Relaxed crystal structures

CaAu2HfO4 (C2/c), relaxed in r2SCAN:
{"group": "C2/c", "cell": {"a": 12.803, "b": 6.888, "c": 5.819, "beta": 107.35}, "sites": [["Hf", "4e", 0, 0.1262, 0.25], ["Ca", "4e", 0, 0.6231, 0.25], ["Au", "8f", 0.2493, 0.1284, 0.737], ["O", "8f", 0.0828, 0.1033, 0.6224], ["O", "8f", 0.0861, 0.6538, 0.6608]]}

Ag2MgHfO4 (C2/c), relaxed in r2SCAN:
{"group": "C2/c", "cell": {"a": 13.012, "b": 6.336, "c": 5.475, "beta": 106.57}, "sites": [["Hf", "4e", 0, 0.1392, 0.25], ["Mg", "4e", 0, 0.6217, 0.25], ["Ag", "8f", 0.2509, 0.1226, 0.7551], ["O", "8f", 0.083, 0.1196, 0.6386], ["O", "8f", 0.083, 0.6265, 0.6382]]}
